Relaxed crystal structures

SrCuTeF (P4/nmm), relaxed in r2SCANh:
{"group": "P4/nmm", "origin": 2, "cell": {"a": 4.241, "c": 9.204}, "sites": [["Sr", "2c", 0.25, 0.25, 0.3549], ["Cu", "2a", 0.75, 0.25, 0], ["Te", "2c", 0.25, 0.25, 0.8255], ["F", "2b", 0.75, 0.25, 0.5]]}

BaCuTeF (P4/nmm), relaxed in r2SCANh:
{"group": "P4/nmm", "origin": 2, "cell": {"a": 4.421, "c": 9.422}, "sites": [["Ba", "2c", 0.25, 0.25, 0.344], ["Cu", "2a", 0.75, 0.25, 0], ["Te", "2c", 0.25, 0.25, 0.8394], ["F", "2b", 0.75, 0.25, 0.5]]}

BaAgTeF (P4/nmm), relaxed in r2SCANh:
{"group": "P4/nmm", "origin": 2, "cell": {"a": 4.546, "c": 9.689}, "sites": [["Ba", "2c", 0.25, 0.25, 0.3549], ["Ag", "2a", 0.75, 0.25, 0], ["Te", "2c", 0.25, 0.25, 0.8142], ["F", "2b", 0.75, 0.25, 0.5]]}

SrAgTeF (P4/nmm), relaxed in r2SCANh:
{"group": "P4/nmm", "origin": 2, "cell": {"a": 4.331, "c": 9.675}, "sites": [["Sr", "2c", 0.25, 0.25, 0.366], ["Ag", "2a", 0.75, 0.25, 0], ["Te", "2c", 0.25, 0.25, 0.8011], ["F", "2b", 0.75, 0.25, 0.5]]}

LiBaTeF (P4/nmm), relaxed in r2SCANh:
{"group": "P4/nmm", "origin": 2, "cell": {"a": 4.515, "c": 9.697}, "sites": [["Ba", "2c", 0.25, 0.25, 0.354], ["Li", "2a", 0.75, 0.25, 0], ["Te", "2c", 0.25, 0.25, 0.8295], ["F", "2b", 0.75, 0.25, 0.5]]}

Ba2TeF2 (I4/mmm), relaxed in r2SCANh:
{"group": "I4/mmm", "cell": {"a": 4.385, "c": 13.966}, "sites": [["Ba", "4e", 0, 0, 0.3564], ["Te", "2a", 0, 0, 0], ["F", "4d", 0, 0.5, 0.25]]}

Ba3TeF4 (P4/mmm), relaxed in r2SCANh:
{"group": "P4/mmm", "cell": {"a": 4.374, "c": 10.106}, "sites": [["Te", "1a", 0, 0, 0], ["Ba", "2h", 0.5, 0.5, 0.199], ["Ba", "1b", 0, 0, 0.5], ["F", "4i", 0, 0.5, 0.3483]]}

Ra2TeF2 (I4/mmm), relaxed in r2SCANh:
{"group": "I4/mmm", "cell": {"a": 4.501, "c": 14.382}, "sites": [["Ra", "4e", 0, 0, 0.3577], ["Te", "2a", 0, 0, 0], ["F", "4d", 0, 0.5, 0.25]]}

Ra3TeF4 (P4/mmm), relaxed in r2SCANh:
{"group": "P4/mmm", "cell": {"a": 4.5, "c": 10.412}, "sites": [["Te", "1a", 0, 0, 0], ["Ra", "2h", 0.5, 0.5, 0.197], ["Ra", "1b", 0, 0, 0.5], ["F", "4i", 0, 0.5, 0.3475]]}

Ra2TeF2 (P-3m1), relaxed in r2SCANh:
{"group": "P-3m1", "cell": {"a": 4.752, "c": 8.065}, "sites": [["Ra", "2d", "1/3", "2/3", 0.2766], ["F", "2d", "1/3", "2/3", 0.6132], ["Te", "1a", 0, 0, 0]]}

Ra2SrTeF4 (P4/mmm), relaxed in r2SCANh:
{"group": "P4/mmm", "cell": {"a": 4.342, "c": 10.185}, "sites": [["Te", "1a", 0, 0, 0], ["Ra", "2h", 0.5, 0.5, 0.2046], ["Sr", "1b", 0, 0, 0.5], ["F", "4i", 0, 0.5, 0.3641]]}

Ra2TeF2 (P4/mmm), relaxed in r2SCANh:
{"group": "P4/mmm", "cell": {"a": 4.45, "c": 14.82}, "sites": [["Ra", "1c", 0.5, 0.5, 0], ["Te", "2g", 0, 0, 0.1451], ["Ra", "2h", 0.5, 0.5, 0.2842], ["F", "4i", 0, 0.5, 0.3915], ["Ra", "1b", 0, 0, 0.5]]}

Ra2TeF2 (P-3m1), relaxed in r2SCANh:
{"group": "P-3m1", "cell": {"a": 4.764, "c": 16.041}, "sites": [["Ra", "1a", 0, 0, 0], ["Te", "2d", "1/3", "2/3", 0.1394], ["Ra", "2d", "1/3", "2/3", 0.7216], ["F", "2c", 0, 0, 0.3318], ["F", "2d", "1/3", "2/3", 0.5513], ["Ra", "1b", 0, 0, 0.5]]}
